Relaxed point defects in Cd2Zn2Te3Se (C2)

Each is one defect in a periodic cell, named by the atoms that it adds and removes. Nearby atoms may have rearranged, and its site needn't be the most stable one. Unless it was free, the lattice is the bulk crystal's, which may come from another functional.

One Te vacancy (Cd12Se6Te17Zn12, charge +2), relaxed in r2SCAN+rVV10:
47
Lattice="-4.0672 9.3346 -5.557 4.0672 9.3346 5.557 5.546 0 -11.124" pbc="T T T"
Zn 2.157 11.946 -14.052
Te 2.927 7.694 -12.695
Cd 0.719 9.287 -11.878
Cd 3.488 12.465 -10.358
Cd 3.073 6.63 -10.179
Te 1.362 10.806 -9.607
Zn 6.113 9.254 -9.008
Zn 6.083 15.375 -8.979
Se 4.124 14.087 -8.358
Se 4.104 1.568 -8.346
Se 4.178 7.945 -8.25
Zn 2.157 15.396 -7.697
Zn 2.196 2.957 -7.64
Zn 2.177 9.262 -7.649
Te 6.929 4.632 -7.114
Te 0.132 7.708 -7.112
Te 0.07 13.87 -7.092
Te 6.953 10.821 -7.049
Cd 4.793 12.491 -6.378
Cd 4.775 6.235 -6.293
Cd -2.057 9.252 -6.319
Te 2.772 4.424 -5.563
Te 2.773 10.72 -5.565
Te 2.772 16.817 -5.565
Cd 0.769 6.235 -4.836
Cd 7.602 9.252 -4.811
Cd 0.752 12.49 -4.75
Te -1.41 10.82 -4.081
Te -1.385 4.633 -4.016
Te 5.415 7.708 -4.016
Te 5.477 13.871 -4.035
Zn 3.349 2.956 -3.487
Zn 3.37 9.262 -3.482
Zn 3.388 15.397 -3.433
Se 1.368 7.945 -2.88
Se 1.44 1.569 -2.783
Se 1.422 14.087 -2.771
Zn -0.567 9.254 -2.122
Zn -0.539 15.374 -2.15
Te 4.184 10.806 -1.524
Cd 2.471 6.629 -0.951
Cd 2.056 12.465 -0.771
Te -0.002 10.682 -0.003
Te 0 16.804 -0.003
Cd 4.825 9.286 0.75
Te 2.617 7.692 1.566
Zn 3.388 11.948 2.925

One Te vacancy (Cd12Se6Te17Zn12), relaxed in r2SCAN+rVV10:
47
Lattice="-4.0672 9.3346 -5.557 4.0672 9.3346 5.557 5.546 0 -11.124" pbc="T T T"
Te 2.905 7.677 -12.556
Te 2.91 14.008 -12.633
Cd 0.756 9.313 -11.837
Cd 4.268 5.904 -10.607
Cd 3.537 12.484 -10.318
Te 1.694 4.728 -9.679
Te 1.358 10.866 -9.568
Zn 6.148 9.175 -8.974
Zn 6.054 15.467 -8.897
Zn 6.225 2.716 -8.545
Se 4.164 7.833 -8.47
Se 4.124 1.614 -8.324
Se 4.056 14.127 -8.286
Zn 2.174 3.06 -7.725
Zn 2.262 9.203 -7.723
Zn 2.001 15.416 -7.649
Te 0.155 7.726 -7.094
Te 6.939 10.852 -7.058
Cd 4.752 6.312 -6.388
Cd -2.049 9.297 -6.329
Cd 4.792 12.543 -6.26
Te 2.772 4.456 -5.563
Te 2.773 10.681 -5.564
Te 2.772 16.858 -5.565
Cd 0.752 12.543 -4.87
Cd 7.592 9.297 -4.801
Cd 0.792 6.315 -4.742
Te -1.394 10.849 -4.071
Te 5.39 7.726 -4.037
Zn 3.546 15.416 -3.482
Zn 3.373 3.059 -3.403
Zn 3.285 9.203 -3.407
Se 1.421 1.616 -2.804
Se 1.49 14.127 -2.843
Se 1.381 7.834 -2.66
Zn -0.681 2.719 -2.584
Zn -0.602 9.176 -2.152
Zn -0.509 15.466 -2.234
Te 4.189 10.866 -1.561
Te 3.851 4.728 -1.451
Cd 2.008 12.482 -0.812
Cd 1.276 5.9 -0.523
Te -0.001 10.668 -0.001
Te -0.001 16.833 -0.003
Cd 4.788 9.314 0.711
Te 2.638 7.676 1.426
Te 2.635 14.009 1.502

One Te vacancy (Cd12Se6Te17Zn12, charge +1, atomic moments summing to 0.4 μB), relaxed in r2SCAN+rVV10:
47
Lattice="-4.0672 9.3346 -5.557 4.0672 9.3346 5.557 5.546 0 -11.124" pbc="T T T"
Zn 2.145 11.974 -14.064
Te 2.924 7.701 -12.665
Te 2.896 13.973 -12.659
Cd 0.739 9.272 -11.802
Cd 4.048 6.266 -10.494
Cd 3.521 12.459 -10.334
Te 1.698 4.718 -9.661
Te 1.346 10.855 -9.568
Zn 6.133 9.253 -8.927
Zn 6.04 15.388 -8.927
Se 4.117 1.549 -8.305
Se 4.187 7.895 -8.345
Se 4.045 14.096 -8.303
Zn 2.202 3.028 -7.725
Zn 2.212 9.235 -7.695
Zn 2.005 15.399 -7.667
Te 0.149 7.717 -7.1
Te 6.956 10.871 -7.013
Cd 4.768 6.257 -6.33
Cd -2.061 9.256 -6.329
Cd 4.795 12.557 -6.262
Te 2.773 4.424 -5.564
Te 2.772 10.706 -5.565
Te 2.773 16.803 -5.565
Cd 0.749 12.557 -4.867
Cd 0.778 6.257 -4.8
Cd 7.605 9.257 -4.799
Te -1.412 10.871 -4.115
Te 5.396 7.717 -4.03
Zn 3.541 15.398 -3.464
Zn 3.343 3.028 -3.404
Zn 3.333 9.235 -3.434
Se 1.428 1.549 -2.823
Se 1.358 7.895 -2.784
Se 1.5 14.097 -2.826
Zn -0.589 9.252 -2.201
Zn -0.496 15.388 -2.203
Te 4.2 10.855 -1.562
Te 3.848 4.718 -1.467
Cd 2.024 12.458 -0.795
Cd 1.496 6.266 -0.635
Te -0.001 10.651 -0.002
Te -0.002 16.789 -0.003
Cd 4.807 9.273 0.673
Te 2.62 7.702 1.537
Te 2.649 13.973 1.529
Zn 3.399 11.972 2.933

Te in place of one Se atom (Cd24Se11Te37Zn24), relaxed in r2SCAN+rVV10:
96
Lattice="-1.2942 9.3346 -11.119 13.6804 -6.2231 -0.01 -8.1344 -6.2231 -11.1139" pbc="T T T"
Te 2.858 -1.488 -19.458
Se -3.982 1.642 -19.455
Zn 0.766 -0.073 -18.769
Zn -5.94 2.98 -18.801
Te -1.233 -1.653 -18.197
Te -7.987 1.445 -18.198
Cd 3.552 -3.197 -17.351
Cd -3.358 0.009 -17.44
Te 1.457 -4.929 -16.662
Te -5.373 -1.809 -16.665
Te 1.462 1.343 -16.659
Te -5.361 4.433 -16.677
Cd -0.561 -3.108 -15.901
Cd -7.391 -0.01 -15.882
Cd 6.278 -0.001 -15.914
Cd -0.574 3.131 -15.898
Te 4.13 -7.854 -15.149
Te -2.71 -4.751 -15.148
Te 4.142 -1.632 -15.116
Te -2.716 1.484 -15.149
Zn 2.048 -6.378 -14.545
Zn -4.779 -3.258 -14.543
Zn 2.059 -0.138 -14.549
Zn -4.786 2.977 -14.549
Se 0.086 -7.712 -13.887
Se -6.745 -4.593 -13.894
Se 6.927 -4.573 -13.909
Se 0.096 -1.474 -13.899
Se 6.927 1.635 -13.908
Se 0.099 4.746 -13.9
Zn 4.977 -9.475 -13.26
Zn -1.869 -6.361 -13.25
Zn -1.863 -0.131 -13.254
Zn 4.969 2.977 -13.254
Zn -1.865 6.076 -13.264
Zn 4.966 -3.257 -13.226
Te 2.893 -4.763 -12.652
Te -3.937 -1.631 -12.655
Te -3.946 4.587 -12.652
Te 2.898 1.47 -12.649
Cd 0.75 -9.342 -11.884
Cd -6.089 -6.223 -11.888
Cd 7.61 -6.199 -11.912
Cd 0.76 -3.108 -11.896
Cd 7.571 -0.015 -11.91
Cd 0.751 3.113 -11.895
Te 5.565 -7.984 -11.157
Te -1.284 -4.894 -11.136
Te 5.542 -1.806 -11.106
Te -1.291 1.317 -11.118
Te 5.548 4.426 -11.126
Te -1.278 7.517 -11.14
Cd 10.316 3.026 -10.454
Cd -3.298 -3.092 -10.355
Cd 3.516 -6.23 -10.342
Cd 3.513 0 -10.345
Cd -3.326 3.119 -10.345
Cd 3.514 6.223 -10.346
Te 1.325 -7.827 -9.601
Te -5.436 -4.741 -9.601
Te 8.206 -4.742 -9.601
Te 1.36 -1.632 -9.593
Te 8.174 1.447 -9.602
Te 1.361 4.588 -9.592
Zn 6.236 -9.394 -9.036
Zn -0.741 -6.335 -8.993
Zn 6.129 -3.26 -8.989
Zn -0.708 -0.137 -8.987
Zn 6.119 2.961 -9.007
Zn -0.716 6.08 -8.993
Se 4.159 -4.59 -8.341
Se -2.675 -1.467 -8.34
Se 10.999 -1.473 -8.346
Se 4.155 1.633 -8.34
Zn 9.054 -6.346 -7.698
Zn 2.199 -3.248 -7.695
Zn 9.031 -0.146 -7.693
Zn 2.198 2.976 -7.69
Te 6.984 -7.829 -7.083
Te 0.117 -4.742 -7.089
Te 6.957 -1.648 -7.089
Te 0.124 1.476 -7.089
Cd 4.806 -6.228 -6.338
Cd -2.031 -3.105 -6.336
Cd 11.662 -3.103 -6.34
Cd 4.814 -0.001 -6.336
Te 9.619 -4.891 -5.578
Te 2.775 -1.798 -5.563
Cd 7.577 -3.112 -4.786
Cd 0.738 0 -4.787
Te 5.427 -4.751 -4.04
Te -1.416 -1.635 -4.033
Zn 10.181 -6.37 -3.466
Zn 3.357 -3.255 -3.435
Te 11.019 -4.751 -1.576
Te 4.194 -1.643 -1.533

Cd in place of one Zn atom (Cd13Se6Te18Zn11, charge +2), loosely relaxed in r2SCAN+rVV10:
48
Lattice="-4.0672 9.3346 -5.557 4.0672 9.3346 5.557 5.546 0 -11.124" pbc="T T T"
Cd 2.015 11.552 -14.391
Te 2.934 7.642 -12.638
Cd 0.734 9.143 -11.793
Te 5.503 16.805 -11.113
Te 5.825 4.719 -10.37
Cd 3.487 6.384 -10.212
Cd 3.585 12.23 -10.07
Te 1.416 4.619 -9.605
Te 1.274 10.832 -9.633
Zn 6.116 9.318 -8.977
Zn 6.127 15.388 -8.975
Se 4.127 14.114 -8.367
Se 4.124 8.07 -8.301
Se 3.817 1.309 -8.209
Zn 2.08 2.975 -7.701
Te 6.794 4.809 -7.677
Zn 2.113 9.316 -7.66
Zn 2.128 15.408 -7.707
Te 0.145 7.677 -7.119
Te 0.081 13.916 -7.073
Te 6.952 10.887 -7.022
Cd 4.686 6.302 -6.415
Cd -2.055 9.199 -6.378
Cd 4.781 12.531 -6.322
Te 2.769 4.418 -5.625
Te 2.797 10.695 -5.547
Te 2.724 16.777 -5.544
Cd 7.489 9.204 -4.851
Cd 0.808 6.254 -4.815
Cd 0.816 12.52 -4.782
Te 5.355 7.622 -4.071
Te -1.158 10.619 -4.131
Te -1.365 4.64 -4.025
Zn 3.335 3.07 -3.468
Zn 3.334 9.181 -3.459
Zn 3.378 15.376 -3.424
Se 1.474 1.633 -2.756
Se 1.371 14.127 -2.769
Se 1.433 7.795 -2.748
Zn -0.521 15.569 -2.251
Zn -0.524 9.086 -2.125
Te 4.091 10.834 -1.575
Cd 2.022 12.52 -0.776
Cd 2.226 6.397 -0.661
Te 0.001 10.681 -0.065
Cd 4.969 9.458 0.669
Te 2.759 7.983 1.553
Zn 3.406 11.974 2.95

Cd in place of one Zn atom (Cd25Se12Te36Zn23), relaxed in r2SCAN+rVV10:
96
Lattice="-1.2942 9.3346 -11.119 13.6804 -6.2231 -0.01 -8.1344 -6.2231 -11.1139" pbc="T T T"
Se 2.728 -1.577 -19.419
Se -3.956 1.617 -19.446
Zn 0.841 -0.158 -18.791
Zn -5.912 2.945 -18.787
Te -1.222 -1.656 -18.201
Te -8.02 1.492 -18.207
Cd 3.499 -3.138 -17.42
Cd -3.335 -0.002 -17.431
Te 1.456 -4.922 -16.667
Te -5.379 -1.789 -16.668
Te 1.469 1.315 -16.687
Te -5.36 4.437 -16.679
Cd -0.567 -3.109 -15.896
Cd -7.4 0.022 -15.905
Cd 6.299 0 -15.869
Cd -0.561 3.123 -15.903
Te 4.128 -7.843 -15.187
Te 4.132 -1.623 -15.158
Te -2.718 -4.748 -15.145
Te -2.711 1.489 -15.149
Zn 2.054 -6.372 -14.552
Zn 2.058 -0.131 -14.553
Zn -4.776 2.988 -14.551
Zn -4.785 -3.248 -14.548
Se 0.091 -7.703 -13.895
Se -6.75 -4.583 -13.901
Se 6.938 -4.562 -13.919
Se 0.088 -1.461 -13.905
Se 6.939 1.65 -13.878
Se 0.086 4.757 -13.899
Zn 4.955 -9.477 -13.308
Zn -1.866 -6.36 -13.251
Zn 4.97 -3.241 -13.26
Zn -1.871 -0.126 -13.253
Zn 4.964 2.981 -13.25
Zn -1.87 6.102 -13.246
Te 2.882 -4.729 -12.676
Te 2.889 1.48 -12.651
Te -3.943 4.597 -12.651
Te -3.94 -1.635 -12.649
Cd 0.748 -9.333 -11.889
Cd -6.083 -6.229 -11.916
Cd 7.617 -6.187 -11.918
Cd 0.754 -3.09 -11.902
Cd 7.583 -0.009 -11.896
Cd 0.747 3.126 -11.892
Te 5.512 -7.926 -11.252
Te -1.257 -4.909 -11.129
Te 5.54 -1.799 -11.126
Te -1.294 1.324 -11.12
Te 5.545 4.431 -11.124
Te -1.289 7.556 -11.119
Cd 3.474 -6.19 -10.361
Cd -3.273 -3.092 -10.353
Cd 3.508 0.004 -10.351
Cd 10.316 3.077 -10.375
Cd -3.331 3.125 -10.348
Cd 3.511 6.228 -10.347
Te 1.362 -7.862 -9.585
Te -5.359 -4.815 -9.623
Te 8.205 -4.744 -9.594
Te 1.355 -1.628 -9.593
Te 8.174 1.457 -9.598
Te 1.355 4.604 -9.59
Cd 6.114 -9.471 -8.999
Zn -0.71 -6.367 -8.988
Zn 6.124 -3.257 -9
Zn -0.711 -0.13 -8.988
Zn 6.11 2.96 -9.006
Zn -0.718 6.099 -8.988
Se 10.991 -1.456 -8.36
Se 4.148 -4.58 -8.346
Se -2.676 -1.459 -8.334
Se 4.142 1.639 -8.342
Zn 9.066 -6.323 -7.675
Zn 2.188 -3.239 -7.69
Zn 9.024 -0.139 -7.693
Zn 2.188 2.989 -7.69
Te 0.116 -4.745 -7.091
Te 6.952 -1.645 -7.097
Te 0.119 1.483 -7.091
Te 6.997 -7.769 -6.984
Cd 11.661 -3.087 -6.363
Cd 4.781 -6.196 -6.324
Cd -2.031 -3.103 -6.335
Cd 4.81 0.004 -6.339
Te 9.643 -4.871 -5.552
Te 2.769 -1.791 -5.56
Cd 7.573 -3.106 -4.789
Cd 0.733 0.006 -4.792
Te 5.422 -4.736 -4.026
Te -1.417 -1.628 -4.035
Zn 10.196 -6.355 -3.433
Zn 3.35 -3.251 -3.434
Te 11.032 -4.745 -1.533
Te 4.198 -1.646 -1.54

One interstitial Cd atom (Cd13Se6Te18Zn12), relaxed in r2SCAN+rVV10:
49
Lattice="-4.0672 9.3346 -5.557 4.0672 9.3346 5.557 5.546 0 -11.124" pbc="T T T"
Te 2.875 7.726 -12.71
Te 3.043 13.899 -12.594
Cd 0.735 9.331 -11.871
Cd 3.437 6.294 -10.432
Cd 3.546 12.409 -10.303
Te 1.347 10.83 -9.594
Zn 6.232 2.948 -9.04
Zn 6.138 9.232 -8.998
Zn 6.115 15.399 -9.025
Se 4.161 1.589 -8.345
Cd 4.163 4.614 -8.346
Se 4.156 7.974 -8.348
Se 4.157 14.098 -8.346
Zn 2.093 2.949 -7.65
Zn 2.175 9.231 -7.697
Zn 2.198 15.397 -7.668
Te 0.129 7.682 -7.108
Te 6.967 10.827 -7.098
Te 0.128 13.917 -7.08
Cd 4.766 12.406 -6.391
Cd 4.868 6.303 -6.261
Cd -2.003 9.313 -6.337
Te 2.742 10.641 -5.56
Te 2.756 16.887 -5.573
Te 2.704 4.416 -5.435
Cd 0.69 6.26 -4.763
Cd 7.581 9.333 -4.819
Cd 0.761 12.479 -4.778
Te 5.269 13.893 -4.095
Te 5.441 7.725 -3.981
Te -1.355 10.788 -4.047
Zn 3.34 9.206 -3.454
Zn 3.289 15.446 -3.453
Zn 3.322 2.937 -3.377
Se 1.385 1.568 -2.784
Se 1.385 7.888 -2.783
Se 1.384 14.096 -2.782
Zn -0.553 2.934 -2.19
Zn -0.567 9.206 -2.108
Zn -0.52 15.447 -2.111
Te 4.13 10.79 -1.517
Cd 2.077 6.259 -0.802
Cd 2.011 12.479 -0.786
Te 0.066 4.411 -0.131
Te 0.025 10.646 -0.007
Te 0.013 16.889 0.006
Cd 4.773 9.311 0.77
Te 2.639 7.682 1.544
Te 2.64 13.917 1.515

One interstitial Cd atom (Cd25Se12Te36Zn24, charge +2), relaxed in r2SCAN+rVV10:
97
Lattice="-1.2942 9.3346 -11.119 13.6804 -6.2231 -0.01 -8.1344 -6.2231 -11.1139" pbc="T T T"
Se 2.865 -1.494 -19.427
Se -4.025 1.616 -19.446
Zn -5.972 2.967 -18.779
Zn 0.836 -0.109 -18.683
Te -1.205 -1.641 -18.206
Te -8.029 1.443 -18.223
Cd -3.337 0.001 -17.426
Cd 3.542 -3.245 -17.314
Te 1.412 -4.934 -16.683
Te -5.374 -1.805 -16.686
Te -5.378 4.444 -16.688
Te 1.477 1.353 -16.642
Cd -0.583 -3.093 -15.889
Cd -7.393 -0.021 -15.912
Cd 6.255 -0.022 -15.91
Cd -0.6 3.112 -15.885
Te 4.128 -7.856 -15.156
Te -2.718 -4.746 -15.154
Te 4.089 -1.61 -15.146
Te -2.733 1.477 -15.14
Zn 2.051 -6.374 -14.569
Zn -4.792 -3.263 -14.576
Zn -4.789 2.994 -14.57
Zn 2.014 -0.127 -14.519
Se 6.891 -4.537 -13.966
Se 0.07 -7.675 -13.917
Se -6.733 -4.616 -13.906
Se 0.059 -1.466 -13.891
Se 6.876 1.605 -13.886
Se 0.081 4.743 -13.907
Zn 5.038 -9.469 -13.326
Zn -1.915 -6.364 -13.261
Zn 4.919 2.955 -13.257
Zn -1.892 6.043 -13.272
Zn 4.937 -3.224 -13.245
Zn -1.9 -0.132 -13.24
Te 2.864 -4.743 -12.68
Te -3.975 -1.658 -12.659
Te 2.862 1.47 -12.631
Te -3.965 4.571 -12.649
Cd 0.595 -9.334 -11.956
Cd 7.798 -5.994 -11.988
Cd -6.067 -6.237 -11.901
Cd 0.743 -3.082 -11.886
Cd 7.578 -0.034 -11.898
Cd 0.715 3.109 -11.896
Te -1.328 -4.878 -11.154
Te 5.669 -7.959 -11.129
Te 5.518 -1.793 -11.122
Te -1.32 1.312 -11.12
Te 5.508 4.397 -11.114
Te -1.233 7.481 -11.148
Cd 3.35 -9.42 -10.474
Cd 10.373 2.916 -10.365
Cd 3.469 6.214 -10.356
Cd 3.521 -6.086 -10.343
Cd -3.359 -3.081 -10.331
Cd 3.493 0.004 -10.331
Cd -3.33 3.118 -10.342
Te -5.466 -4.773 -9.595
Te 8.181 -4.721 -9.568
Te 1.344 -1.627 -9.588
Te 8.16 1.444 -9.588
Te 1.354 4.565 -9.592
Te 1.278 -7.757 -9.548
Zn 6.099 -3.224 -8.992
Zn -0.727 -0.137 -9.001
Zn 6.109 2.96 -8.984
Zn -0.722 6.031 -8.992
Zn 6.225 -9.484 -8.922
Zn -0.962 -6.192 -8.946
Se 4.145 -4.556 -8.306
Se -2.692 -1.467 -8.337
Se 10.987 -1.487 -8.339
Se 4.148 1.641 -8.338
Zn 9.038 -6.362 -7.7
Zn 2.162 -3.228 -7.693
Zn 9.019 -0.175 -7.704
Zn 2.179 2.958 -7.689
Te 6.954 -7.835 -7.063
Te 0.099 -4.75 -7.075
Te 6.934 -1.635 -7.091
Te 0.107 1.463 -7.1
Cd 4.807 -6.2 -6.321
Cd -2.055 -3.099 -6.339
Cd 11.676 -3.114 -6.346
Cd 4.791 0.002 -6.339
Te 9.592 -4.882 -5.574
Te 2.756 -1.802 -5.564
Cd 7.534 -3.105 -4.796
Cd 0.726 -0.004 -4.813
Te 5.416 -4.749 -4.023
Te -1.421 -1.635 -4.027
Zn 10.08 -6.514 -3.606
Zn 3.336 -3.264 -3.45
Te 11.03 -4.82 -1.615
Te 4.181 -1.664 -1.544

One interstitial Cd atom (Cd25Se12Te36Zn24, charge +1, atomic moments summing to 0.6 μB), relaxed in r2SCAN+rVV10:
97
Lattice="-1.2942 9.3346 -11.119 13.6804 -6.2231 -0.01 -8.1344 -6.2231 -11.1139" pbc="T T T"
Se 2.856 -1.487 -19.456
Se -4.049 1.58 -19.431
Zn 0.901 -0.179 -18.778
Zn -5.984 2.958 -18.779
Te -1.195 -1.647 -18.223
Te -8.047 1.454 -18.201
Cd 3.517 -3.113 -17.446
Cd -3.332 -0.035 -17.418
Te 1.474 -4.907 -16.69
Te -5.388 -1.808 -16.667
Te 1.482 1.339 -16.704
Te -5.397 4.424 -16.67
Cd -0.579 -3.134 -15.944
Cd -7.413 0.002 -15.897
Cd 6.271 0.015 -15.898
Cd -0.547 3.077 -15.829
Te 4.127 -7.864 -15.156
Te 4.131 -1.626 -15.158
Te -2.716 -4.755 -15.147
Te -2.741 1.489 -15.15
Zn 2.046 -6.382 -14.589
Zn -4.795 -3.269 -14.558
Zn 2.085 -0.099 -14.586
Zn -4.806 2.993 -14.537
Se 0.052 -1.385 -14.013
Se 0.092 -7.703 -13.905
Se -6.75 -4.605 -13.895
Se 6.921 -4.582 -13.908
Se 6.926 1.643 -13.901
Se 0.086 4.766 -13.884
Zn 4.955 -9.509 -13.293
Zn -1.88 -6.396 -13.287
Zn 4.983 -3.226 -13.266
Zn 4.966 2.972 -13.256
Zn -1.917 -0.108 -13.246
Zn -1.891 6.087 -13.24
Te 2.89 -4.743 -12.698
Te -3.954 -1.653 -12.658
Te 2.882 1.484 -12.662
Te -3.964 4.591 -12.646
Cd 0.723 -2.957 -12.065
Cd 0.721 -9.37 -11.931
Cd -6.107 -6.236 -11.884
Cd 7.628 -6.192 -11.912
Cd 7.584 0.009 -11.901
Cd 0.743 3.116 -11.891
Te 5.651 -8.094 -11.158
Te -1.358 -4.891 -11.137
Te 5.547 -1.798 -11.123
Te -1.312 1.33 -11.127
Te 5.53 4.412 -11.128
Te -1.307 7.533 -11.116
Cd 3.682 -6.325 -10.384
Cd 3.551 0.034 -10.369
Cd 3.481 6.186 -10.363
Cd -3.401 -3.057 -10.312
Cd -3.342 3.13 -10.344
Cd 10.342 3.104 -10.349
Cd 1.354 -4.756 -9.82
Te 1.341 -7.921 -9.595
Te -5.481 -4.771 -9.581
Te 8.203 -4.739 -9.6
Te 1.343 -1.57 -9.608
Te 8.195 1.475 -9.601
Te 1.338 4.575 -9.584
Zn 6.131 -9.515 -8.964
Zn 6.152 -3.236 -8.989
Zn -0.767 -0.098 -8.984
Zn 6.119 2.955 -9.012
Zn -0.733 6.07 -8.998
Zn -0.824 -6.448 -8.917
Se 4.203 -4.585 -8.314
Se 10.984 -1.473 -8.346
Se -2.706 -1.449 -8.325
Se 4.147 1.645 -8.341
Zn 9.007 -6.342 -7.688
Zn 9.031 -0.131 -7.703
Zn 2.18 2.973 -7.687
Zn 2.213 -3.205 -7.623
Te 6.959 -7.874 -7.098
Te 6.964 -1.629 -7.094
Te 0.102 1.478 -7.086
Te 0.047 -4.748 -7.007
Cd 4.833 0.014 -6.351
Cd 4.856 -6.224 -6.305
Cd -2.116 -3.067 -6.3
Cd 11.637 -3.107 -6.346
Te 9.604 -4.905 -5.564
Te 2.789 -1.771 -5.536
Cd 7.571 -3.111 -4.8
Cd 0.713 0.002 -4.789
Te 5.432 -4.737 -4.02
Te -1.424 -1.628 -4.015
Zn 10.18 -6.357 -3.436
Zn 3.358 -3.258 -3.421
Te 11.019 -4.758 -1.531
Te 4.18 -1.639 -1.527

Se in place of one Te atom (Cd12Se7Te17Zn12, charge +2), relaxed in r2SCAN+rVV10:
48
Lattice="-4.0672 9.3346 -5.557 4.0672 9.3346 5.557 5.546 0 -11.124" pbc="T T T"
Te 2.918 7.706 -12.703
Te 2.931 13.976 -12.571
Cd 0.724 9.3 -11.807
Te 5.562 10.718 -11.088
Cd 3.462 12.457 -10.29
Cd 3.119 6.584 -10.173
Te 1.366 10.791 -9.561
Zn 6.143 9.247 -8.961
Zn 6.152 15.347 -9.023
Zn 5.972 2.927 -8.585
Se 4.094 1.533 -8.278
Se 4.196 14.081 -8.331
Se 4.172 7.943 -8.239
Zn 2.272 15.463 -7.747
Zn 2.2 2.956 -7.641
Zn 2.158 9.232 -7.611
Te 0.209 13.929 -7.232
Te 6.936 10.845 -7.058
Te 0.069 7.743 -7.046
Cd -2.112 9.399 -6.432
Cd 4.807 6.236 -6.28
Cd 4.732 12.439 -6.314
Te 2.775 4.442 -5.578
Te 2.647 10.694 -5.49
Te 2.799 16.8 -5.549
Cd 0.719 6.197 -4.82
Cd 7.594 9.314 -4.83
Cd 0.664 12.582 -4.847
Se -1.933 11.542 -4.693
Te 5.437 7.75 -4.032
Te 5.451 13.89 -4.011
Zn 3.337 2.949 -3.498
Zn 3.37 9.234 -3.434
Zn 3.347 15.401 -3.381
Se 1.398 1.545 -2.978
Se 1.444 7.809 -2.807
Se 1.37 14.061 -2.771
Zn -0.529 2.8 -2.235
Zn -0.524 15.454 -2.121
Zn -0.344 8.871 -1.677
Te 4.173 10.824 -1.546
Cd 2.208 6.214 -0.804
Cd 2.086 12.478 -0.759
Te 0.413 4.02 -0.023
Te 0.045 16.884 0.032
Cd 4.768 9.212 0.64
Te 2.606 7.671 1.542
Te 2.697 13.895 1.582

Se in place of one Te atom (Cd24Se13Te35Zn24), relaxed in r2SCAN+rVV10:
96
Lattice="-1.2942 9.3346 -11.119 13.6804 -6.2231 -0.01 -8.1344 -6.2231 -11.1139" pbc="T T T"
Se 2.906 -1.472 -19.473
Se -4.011 1.679 -19.474
Zn -5.984 3.073 -18.903
Zn 0.932 -0.134 -18.819
Te -1.167 -1.62 -18.219
Te -7.998 1.507 -18.236
Cd 3.523 -3.112 -17.46
Cd -3.33 0.028 -17.478
Te 1.476 -4.896 -16.679
Te -5.36 -1.786 -16.678
Te 1.492 1.318 -16.682
Te -5.374 4.442 -16.712
Cd -0.565 -3.099 -15.912
Cd -7.392 0.024 -15.921
Cd 6.286 0.009 -15.908
Cd -0.553 3.105 -15.902
Te 4.141 -7.84 -15.159
Te 4.132 -1.629 -15.161
Te -2.713 -4.734 -15.146
Te -2.711 1.468 -15.148
Zn 2.056 -6.359 -14.55
Zn 2.053 -0.146 -14.555
Zn -4.789 2.974 -14.577
Zn -4.787 -3.239 -14.538
Se 0.081 -7.685 -13.894
Se 6.921 -4.572 -13.909
Se 0.08 -1.473 -13.895
Se 6.926 1.646 -13.902
Se 0.091 4.747 -13.898
Se -6.736 -4.585 -13.85
Zn 4.971 -9.461 -13.253
Zn 4.956 -3.238 -13.25
Zn 4.96 2.982 -13.252
Zn -1.885 -6.348 -13.238
Zn -1.892 -0.147 -13.231
Zn -1.864 6.1 -13.249
Te 2.889 1.469 -12.655
Te -3.948 4.594 -12.668
Te 2.886 -4.754 -12.638
Te -3.958 -1.66 -12.612
Cd 0.741 -9.326 -11.893
Cd 7.578 -6.209 -11.904
Cd 0.725 -3.114 -11.887
Cd 7.586 0.007 -11.899
Cd 0.745 3.11 -11.892
Cd -6.063 -6.15 -11.774
Te 5.572 -8.041 -11.11
Te -1.331 -4.894 -11.102
Te 5.544 -1.788 -11.12
Te -1.299 1.321 -11.114
Te 5.541 4.437 -11.124
Te -1.273 7.562 -11.114
Cd -3.334 3.124 -10.353
Cd 10.35 3.118 -10.354
Cd 3.529 -6.237 -10.342
Cd -3.439 -3.18 -10.304
Cd 3.502 0.006 -10.345
Cd 3.507 6.233 -10.348
Te 1.363 -7.855 -9.597
Se -5.488 -4.743 -9.576
Te 8.2 -4.74 -9.595
Te 1.358 -1.638 -9.592
Te 8.199 1.488 -9.6
Te 1.355 4.591 -9.593
Zn 6.234 -9.556 -9.029
Zn -0.715 -6.363 -8.991
Zn 6.127 -3.246 -8.991
Zn -0.73 -0.16 -8.994
Zn 6.123 2.978 -8.993
Zn -0.717 6.088 -8.989
Se -2.704 -1.5 -8.351
Se 4.165 -4.588 -8.34
Se 10.995 -1.469 -8.349
Se 4.154 1.644 -8.34
Zn 9.038 -6.361 -7.694
Zn 2.201 -3.249 -7.69
Zn 9.035 -0.126 -7.697
Zn 2.185 2.976 -7.687
Te 6.975 -7.894 -7.121
Te 0.123 -4.752 -7.085
Te 6.96 -1.629 -7.092
Te 0.113 1.459 -7.084
Cd 4.834 -6.239 -6.349
Cd -2.02 -3.103 -6.329
Cd 11.657 -3.104 -6.341
Cd 4.813 0.009 -6.333
Te 9.612 -4.898 -5.567
Te 2.774 -1.788 -5.561
Cd 7.574 -3.101 -4.787
Cd 0.748 0.015 -4.758
Te 5.422 -4.742 -4.042
Te -1.411 -1.625 -4.034
Zn 10.192 -6.362 -3.44
Zn 3.349 -3.239 -3.423
Te 11.025 -4.741 -1.54
Te 4.167 -1.609 -1.514
